Relaxed surfaces of BaCoFe2 (Cmcm)

Miller indices refer to the conventional cell with roughly a = 6.9 Å, b = 11.9 Å, c = 4.0 Å. A slab's termination, or an adsorbate's site, needn't be the most stable one. Unless it was free, the lattice is the bulk crystal's, which may come from another functional.

A (110) slab (4 Ba, 4 Co and 8 Fe atoms, net moment 28.8 μB), relaxed in r2SCAN:
16
Lattice="4.0798 0 0 0 7.237 0 0 0 26.2812" pbc="T T F"
Ba 1.02 3.697 8.054
Fe 1.02 7.213 8.539
Fe 3.06 1.218 9.313
Co 3.06 6.079 9.318
Co 1.02 1.114 10.594
Fe 1.02 6.014 10.609
Fe 3.06 0.018 11.347
Ba 3.06 3.541 12.076
Ba 1.02 7.219 14.205
Fe 1.02 3.504 14.934
Co 3.06 2.408 15.687
Fe 3.06 4.745 15.672
Fe 1.02 2.304 16.969
Co 1.02 4.681 16.963
Fe 3.06 3.547 17.742
Ba 3.06 7.063 18.227

A (111) slab (6 Ba, 6 Co and 12 Fe atoms, net moment 47.2 μB), relaxed in r2SCAN:
24
Lattice="7.237 0 0 3.5225 7.5241 0 0 0 25.0873" pbc="T T F"
Fe 9.7 7.435 7.921
Co 4.794 7.421 8.022
Ba 3.65 2.164 8.545
Fe 7.359 1.522 9.246
Ba 7.255 5.066 9.168
Fe 3.616 5.995 9.299
Co 5.985 0.042 10.348
Fe 1.463 0.04 10.467
Fe 5.948 2.28 11.232
Co 8.219 2.205 11.477
Ba 3.484 4.41 12.194
Fe 7.226 0.351 12.424
Fe 7.248 4.073 12.663
Ba 3.753 0.014 12.893
Co 6.255 2.219 13.61
Fe 1.289 2.145 13.855
Fe 5.774 4.384 14.62
Co 8.489 4.382 14.74
Fe 7.115 2.902 15.842
Fe 7.144 5.953 15.789
Ba 3.505 6.882 15.919
Ba 3.587 2.26 16.542
Co 5.966 4.527 17.065
Fe 8.297 4.514 17.167

A (210) slab (12 Ba, 12 Co and 24 Fe atoms, net moment 85.7 μB), relaxed in r2SCAN:
48
Lattice="4.0798 0 0 0 26.0135 0 0 0 27.2791" pbc="T T F"
Fe 1.02 25.235 7.885
Ba 1.02 21.757 8.193
Fe 3.06 0.637 8.262
Co 3.06 24.321 8.863
Co 1.02 0.951 9.558
Fe 1.02 18.389 9.699
Ba 3.06 3.606 10.062
Fe 3.06 19.775 10.134
Fe 1.02 24.658 10.103
Ba 1.02 14.894 10.278
Fe 3.06 0.047 10.478
Co 3.06 17.485 10.744
Co 1.02 20.116 11.372
Ba 1.02 8.336 11.672
Fe 1.02 11.718 11.894
Fe 1.02 17.865 11.963
Ba 3.06 22.788 12.159
Fe 3.06 13.062 12.389
Fe 3.06 19.228 12.391
Fe 1.02 4.634 12.618
Co 3.06 10.749 12.869
Ba 1.02 0.937 13.132
Fe 3.06 6.017 13.116
Co 3.06 3.718 13.591
Co 1.02 13.209 13.688
Ba 3.06 15.99 14.147
Fe 1.02 10.91 14.163
Co 1.02 6.177 14.411
Fe 3.06 12.292 14.662
Fe 1.02 3.865 14.891
Fe 1.02 23.712 14.888
Ba 1.02 20.152 15.12
Fe 3.06 25.075 15.316
Fe 3.06 5.209 15.385
Ba 3.06 8.59 15.607
Co 3.06 22.824 15.907
Co 1.02 25.455 16.535
Fe 1.02 16.88 16.802
Ba 3.06 2.033 17.001
Fe 1.02 23.165 17.145
Ba 1.02 13.321 17.218
Fe 3.06 18.282 17.176
Fe 3.06 24.551 17.58
Co 3.06 15.976 17.721
Co 1.02 18.619 18.416
Fe 1.02 16.29 19.017
Ba 3.06 21.183 19.086
Fe 3.06 17.705 19.394

A (210) slab (18 Ba, 18 Co and 36 Fe atoms, net moment 131.6 μB), relaxed in r2SCAN:
72
Lattice="4.0798 0 0 0 26.0135 0 0 0 32.5554" pbc="T T F"
Fe 1.02 25.254 8.02
Ba 1.02 21.804 8.299
Fe 3.06 0.647 8.413
Co 3.06 24.335 9.007
Co 1.02 0.995 9.706
Fe 1.02 18.497 9.803
Ba 3.06 3.647 10.033
Ba 1.02 15.022 10.117
Fe 1.02 24.704 10.23
Fe 3.06 19.873 10.252
Fe 3.06 0.083 10.622
Co 3.06 17.555 10.793
Ba 1.02 8.331 11.396
Fe 1.02 11.775 11.549
Co 1.02 20.126 11.516
Fe 3.06 13.117 12.082
Fe 1.02 17.846 12.053
Ba 3.06 22.787 12.276
Co 3.06 10.768 12.505
Fe 3.06 19.21 12.492
Fe 1.02 4.584 12.553
Fe 3.06 6.147 12.997
Ba 1.02 1.041 13.267
Co 1.02 13.325 13.367
Co 3.06 3.994 13.771
Fe 1.02 11.022 13.758
Ba 3.06 15.958 14.165
Co 1.02 6.004 14.346
Fe 3.06 12.353 14.276
Fe 1.02 23.527 14.974
Fe 1.02 3.87 15.145
Ba 1.02 19.952 15.275
Fe 3.06 24.931 15.278
Ba 3.06 8.791 15.47
Fe 3.06 5.381 15.573
Co 3.06 22.681 15.978
Co 1.02 25.212 16.577
Fe 1.02 16.499 16.983
Ba 1.02 13.089 17.085
Ba 3.06 1.928 17.28
Fe 1.02 22.963 17.277
Fe 3.06 18.01 17.41
Fe 3.06 24.366 17.582
Co 3.06 15.876 18.209
Fe 1.02 9.527 18.279
Ba 1.02 5.922 18.39
Fe 3.06 10.858 18.797
Co 1.02 17.886 18.785
Co 3.06 8.555 19.189
Ba 3.06 20.838 19.288
Fe 1.02 15.733 19.559
Fe 3.06 17.296 20.002
Fe 1.02 2.67 20.064
Co 1.02 11.112 20.051
Ba 1.02 25.106 20.28
Fe 3.06 4.033 20.503
Fe 1.02 8.763 20.473
Co 3.06 1.754 21.039
Fe 3.06 10.105 21.006
Ba 3.06 13.549 21.159
Co 1.02 4.325 21.762
Fe 1.02 21.797 21.933
Fe 1.02 2.007 22.303
Fe 3.06 23.19 22.325
Ba 3.06 6.858 22.439
Ba 1.02 18.233 22.523
Fe 3.06 3.383 22.752
Co 3.06 20.885 22.849
Co 1.02 23.558 23.548
Fe 1.02 21.233 24.143
Ba 3.06 0.076 24.257
Fe 3.06 22.639 24.535

A (331) slab (12 Ba, 12 Co and 24 Fe atoms, net moment 92 μB), relaxed in r2SCAN:
48
Lattice="7.237 0 0 3.5225 13.7757 0 0 0 27.9208" pbc="T T F"
Ba 6.933 11.972 8.029
Fe 9.459 9.805 8.295
Co 4.478 9.924 8.458
Fe 3.349 12.021 8.639
Ba 3.332 1.919 9.954
Fe 3.381 8.888 10.143
Co 4.551 13.343 10.214
Fe 9.3 13.365 10.215
Fe 7.097 1.685 10.349
Ba 7.005 8.132 10.293
Co 9.445 10.901 10.357
Fe 4.619 10.964 10.511
Ba 3.32 5.56 11.712
Fe 5.74 3.192 12.015
Fe 3.299 12.407 11.964
Fe 7.184 5.229 12.089
Co 0.805 2.985 12.17
Fe 1.191 0.639 12.325
Co 6.14 0.872 12.271
Ba 7.133 11.941 12.54
Ba 3.487 9.178 13.468
Fe 5.87 6.69 13.723
Fe 7.304 8.776 13.817
Co 8.154 6.526 13.886
Co 6.32 4.349 14.035
Fe 7.17 2.099 14.104
Fe 1.367 4.184 14.198
Ba 3.75 1.697 14.453
Ba 3.627 12.709 15.381
Co 8.334 10.002 15.65
Fe 6.046 10.236 15.596
Fe 7.29 5.646 15.831
Co 6.432 7.89 15.751
Fe 8.734 7.683 15.905
Fe 7.46 12.243 15.957
Ba 3.917 5.315 16.209
Fe 6.141 13.686 17.41
Ba 7.469 2.742 17.628
Fe 7.377 9.19 17.572
Co 8.551 13.75 17.564
Co 6.208 11.307 17.707
Fe 8.696 11.285 17.706
Fe 3.856 1.987 17.778
Ba 3.905 8.955 17.967
Fe 7.411 12.629 19.282
Co 2.759 0.951 19.463
Fe 5.015 1.069 19.626
Ba 3.827 12.678 19.892

A (331) slab (18 Ba, 18 Co and 36 Fe atoms, net moment 135 μB), relaxed in r2SCAN:
72
Lattice="7.237 0 0 3.5225 13.7757 0 0 0 33.5376" pbc="T T F"
Ba 6.951 11.861 8.006
Fe 9.493 9.696 8.359
Co 4.513 9.823 8.501
Fe 3.371 11.915 8.601
Ba 3.371 1.866 9.864
Fe 9.315 13.313 10.129
Fe 7.092 1.673 10.219
Fe 3.406 8.867 10.233
Co 4.517 13.313 10.167
Ba 7.026 8.079 10.374
Co 9.441 10.876 10.373
Fe 4.612 10.945 10.523
Ba 3.36 5.559 11.648
Co 0.886 3.015 11.944
Fe 5.799 3.232 11.909
Fe 3.277 12.409 11.954
Co 6.096 0.888 12.14
Fe 1.153 0.672 12.237
Fe 7.172 5.256 12.199
Ba 7.093 12.005 12.529
Ba 3.443 9.203 13.543
Fe 5.858 6.708 13.713
Fe 7.132 2.225 13.86
Co 8.162 6.765 13.862
Fe 7.144 8.931 13.919
Fe 1.174 4.329 14.007
Co 6.023 4.334 14.014
Ba 3.625 1.809 14.407
Ba 3.485 12.798 15.371
Fe 7.163 5.682 15.64
Co 8.223 10.19 15.68
Co 6.262 7.939 15.784
Fe 5.926 10.356 15.754
Fe 8.526 7.837 15.977
Fe 7.266 12.417 15.965
Ba 3.688 5.379 16.256
Ba 7.264 2.594 17.281
Fe 2.426 0.136 17.561
Fe 7.208 9.332 17.573
Co 4.689 0.034 17.754
Fe 8.548 11.393 17.783
Fe 3.788 2.291 17.898
Co 6.251 11.559 17.857
Ba 3.752 8.95 18.167
Ba 7.326 6.164 19.131
Fe 2.54 3.644 19.53
Co 4.929 3.639 19.524
Fe 7.331 12.818 19.619
Co 2.79 1.208 19.675
Fe 3.82 5.748 19.677
Fe 5.093 1.265 19.824
Ba 3.794 12.546 19.995
Ba 7.381 9.743 21.009
Fe 3.779 2.717 21.339
Fe 2.562 7.301 21.3
Co 4.856 7.086 21.398
Fe 5.153 4.741 21.628
Co 2.828 4.958 21.594
Fe 3.96 9.339 21.583
Ba 7.591 2.414 21.889
Fe 9.862 10.804 23.015
Co 5.033 10.873 23.164
Ba 7.449 13.67 23.164
Fe 3.86 6.301 23.319
Fe 3.831 12.882 23.305
Co 2.72 8.436 23.37
Fe 5.159 8.436 23.409
Ba 7.58 6.107 23.673
Fe 3.866 9.834 24.936
Co 9.961 11.926 25.037
Fe 4.981 12.053 25.178
Ba 7.523 9.888 25.531

A (310) slab (10 Ba, 10 Co and 20 Fe atoms, net moment 72.8 μB), relaxed in r2SCAN:
40
Lattice="4.0798 0 0 0 19.0747 0 0 0 28.0029" pbc="T T F"
Fe 1.02 18.452 8.115
Fe 3.06 0.791 8.466
Ba 1.02 15.013 8.54
Co 3.06 17.565 9.137
Co 1.02 1.186 9.745
Ba 3.06 3.824 9.989
Fe 1.02 11.789 10.219
Fe 1.02 17.979 10.34
Fe 3.06 13.209 10.582
Fe 3.06 0.306 10.698
Ba 1.02 8.335 10.756
Co 3.06 10.945 11.3
Co 1.02 13.467 11.849
Fe 1.02 4.87 12.526
Ba 3.06 16.217 12.48
Fe 1.02 11.251 12.553
Fe 3.06 6.442 12.805
Fe 3.06 12.654 12.894
Ba 1.02 1.459 13.307
Co 3.06 4.396 13.816
Co 1.02 6.441 14.187
Ba 3.06 9.378 14.696
Fe 1.02 17.258 15.109
Fe 1.02 4.396 15.198
Fe 3.06 18.661 15.45
Fe 3.06 5.967 15.477
Ba 1.02 13.695 15.523
Co 3.06 16.445 16.154
Co 1.02 18.968 16.703
Ba 3.06 2.503 17.247
Fe 1.02 10.531 17.305
Fe 1.02 16.703 17.421
Fe 3.06 11.933 17.663
Fe 3.06 18.123 17.784
Ba 1.02 7.013 18.014
Co 3.06 9.652 18.258
Co 1.02 12.347 18.866
Fe 1.02 10.046 19.537
Ba 3.06 14.899 19.463
Fe 3.06 11.46 19.888

A (221) slab (10 Ba, 10 Co and 20 Fe atoms, net moment 76.1 μB), relaxed in r2SCAN:
40
Lattice="7.237 0 0 3.5225 10.3221 0 0 0 28.0901" pbc="T T F"
Ba 3.486 1.873 8.06
Fe 9.475 9.947 8.066
Co 4.516 10.008 8.147
Fe 7.169 1.659 8.893
Ba 7.071 7.959 9.773
Fe 3.438 8.877 9.765
Co 5.84 0.392 10.309
Fe 1.299 0.424 10.383
Co 1.248 2.869 10.468
Fe 5.785 2.918 10.507
Ba 3.426 5.34 10.557
Fe 7.236 4.811 11.021
Fe 7.129 1.696 11.912
Ba 3.683 1.2 12.663
Fe 1.268 3.609 12.774
Co 6.194 3.797 12.775
Fe 5.857 6.142 12.817
Co 8.12 5.958 13.035
Ba 3.452 8.548 13.042
Fe 7.247 8.196 13.332
Fe 7.227 4.704 14.758
Ba 3.785 4.352 15.049
Co 6.354 6.942 15.055
Fe 8.618 6.758 15.274
Co 8.28 9.103 15.315
Fe 5.969 9.291 15.316
Ba 7.269 1.378 15.428
Fe 3.822 0.882 16.178
Fe 7.238 8.09 17.069
Ba 3.811 7.56 17.533
Co 5.989 10.032 17.622
Fe 8.689 9.982 17.583
Fe 2.415 2.154 17.708
Co 5.112 2.186 17.782
Fe 3.799 4.024 18.325
Ba 7.403 4.941 18.317
Fe 3.782 0.92 19.197
Co 2.721 2.893 19.943
Ba 7.465 0.705 20.03
Fe 4.999 2.953 20.024

A (221) slab (16 Ba, 16 Co and 32 Fe atoms, net moment 119.6 μB), relaxed in r2SCAN:
64
Lattice="7.237 0 0 3.5225 10.3221 0 0 0 35.5863" pbc="T T F"
Ba 3.483 1.832 7.989
Fe 9.5 9.921 8.057
Co 4.535 9.95 8.141
Fe 7.199 1.635 8.834
Ba 7.09 7.95 9.766
Fe 3.441 8.881 9.793
Co 5.845 0.413 10.278
Fe 1.303 0.437 10.356
Co 1.245 2.899 10.398
Fe 5.784 2.906 10.414
Ba 3.441 5.345 10.493
Fe 7.197 4.81 11.055
Fe 7.134 1.755 11.859
Ba 3.629 1.266 12.623
Co 6.008 3.734 12.707
Fe 8.419 3.725 12.712
Fe 5.891 6.132 12.775
Co 8.182 6.138 12.925
Ba 3.467 8.593 13.056
Fe 7.194 8.289 13.344
Fe 7.167 4.801 14.52
Co 6.274 7.001 15.021
Ba 3.687 4.425 15.09
Fe 8.545 6.857 15.183
Co 8.192 9.208 15.357
Fe 5.91 9.356 15.378
Ba 7.216 1.458 15.471
Fe 3.699 1.027 16.086
Fe 7.216 7.998 17.049
Ba 3.7 7.609 17.591
Fe 8.466 10.083 17.643
Co 6.127 10.057 17.681
Fe 2.485 2.17 17.944
Co 4.825 2.196 17.905
Ba 7.251 4.644 17.995
Fe 3.735 4.256 18.537
Fe 3.731 0.904 19.5
Ba 0.213 0.474 20.116
Fe 5.042 2.898 20.208
Co 2.759 3.046 20.229
Fe 2.406 5.396 20.404
Ba 7.264 7.829 20.497
Co 4.678 5.252 20.566
Fe 3.784 7.452 21.066
Fe 3.758 3.965 22.242
Ba 7.484 3.661 22.53
Co 2.769 6.116 22.661
Fe 5.06 6.122 22.811
Co 4.944 8.519 22.879
Fe 9.77 8.528 22.875
Ba 3.8 0.665 22.963
Fe 0.295 0.176 23.727
Fe 3.755 7.444 24.531
Ba 7.511 6.908 25.094
Fe 6.126 1.494 25.23
Fe 5.168 9.347 25.173
Co 9.707 9.354 25.188
Co 1.584 1.518 25.308
Fe 7.511 3.372 25.793
Ba 3.862 4.303 25.821
Fe 0.231 0.296 26.752
Co 6.417 2.303 27.445
Fe 1.452 2.332 27.529
Ba 3.946 0.099 27.597

A (100) slab (6 Ba, 6 Co and 12 Fe atoms, net moment 43.8 μB), relaxed in r2SCAN:
24
Lattice="4.0798 0 0 0 12.4794 0 0 0 25.5097" pbc="T T F"
Fe 3.06 0.726 8.125
Fe 1.02 11.754 8.125
Ba 3.06 3.994 9.063
Ba 1.02 8.485 9.063
Co 1.02 1.381 9.307
Co 3.06 11.098 9.307
Fe 3.06 0.721 10.401
Fe 1.02 11.758 10.401
Fe 1.02 5.441 11.396
Fe 3.06 7.038 11.396
Ba 1.02 2.257 12.755
Co 3.06 5.204 12.755
Co 1.02 7.275 12.755
Ba 3.06 10.223 12.755
Fe 1.02 5.441 14.114
Fe 3.06 7.038 14.114
Fe 3.06 0.721 15.108
Fe 1.02 11.758 15.108
Co 1.02 1.381 16.203
Co 3.06 11.098 16.203
Ba 3.06 3.994 16.446
Ba 1.02 8.485 16.446
Fe 3.06 0.726 17.385
Fe 1.02 11.754 17.385
